Relaxed surfaces of AlHf2B6 (P6/mmm)

Miller indices refer to the conventional cell with roughly a = 3.1 Å, c = 10.3 Å. A slab's termination, or an adsorbate's site, needn't be the most stable one. Unless it was free, the lattice is the bulk crystal's, which may come from another functional.

A (0001) slab (4 Al, 24 B and 8 Hf atoms), relaxed in r2SCAN:
36
Lattice="3.0824 0 0 0 5.3389 0 0 0 35.6667" pbc="T T F"
Al 0 0 7.712
B 0 1.775 9.123
B 0 3.564 9.123
B 1.541 0.895 9.185
B 1.541 4.444 9.185
Hf 0 0 10.922
Hf 1.541 2.669 10.861
B 0 1.782 12.648
B 0 3.557 12.648
B 1.541 0.894 12.651
B 1.541 4.445 12.651
Hf 0 0 14.389
Hf 1.541 2.669 14.387
B 1.541 0.89 16.219
B 0 1.78 16.22
B 0 3.559 16.22
B 1.541 4.449 16.219
Al 0 0 17.834
Al 1.541 2.669 17.832
B 1.541 0.89 19.447
B 0 1.78 19.448
B 0 3.559 19.448
B 1.541 4.449 19.447
Hf 0 0 21.28
Hf 1.541 2.669 21.278
B 1.541 0.888 23.019
B 0 1.776 23.016
B 0 3.563 23.016
B 1.541 4.451 23.019
Hf 1.541 2.669 24.745
Hf 0 0 24.806
B 1.541 0.894 26.544
B 0 1.774 26.482
B 0 3.565 26.482
B 1.541 4.445 26.544
Al 1.541 2.669 27.955

A (0001) slab (2 Al, 12 B and 4 Hf atoms), relaxed in r2SCAN with the first 9 atoms held:
18
Lattice="3.0824 0 0 -1.5412 2.6694 0 0 0 34.0556" pbc="T T F"
B 1.541 0.89 12.667
B 0 1.78 12.667
Hf 0 0 14.389
B 1.541 0.89 16.222
B 0 1.78 16.222
Al 0 0 17.833
B 1.541 0.89 19.445
B 0 1.78 19.445
Hf 0 0 21.278
Al 0 0 7.479
B 1.541 0.89 9.131
B 0 1.78 9.131
Hf 0 0 10.936
B 1.541 0.89 23.023
B 0 1.78 23.023
Hf 0 0 24.805
B 1.541 0.89 26.45
B 0 1.78 26.45
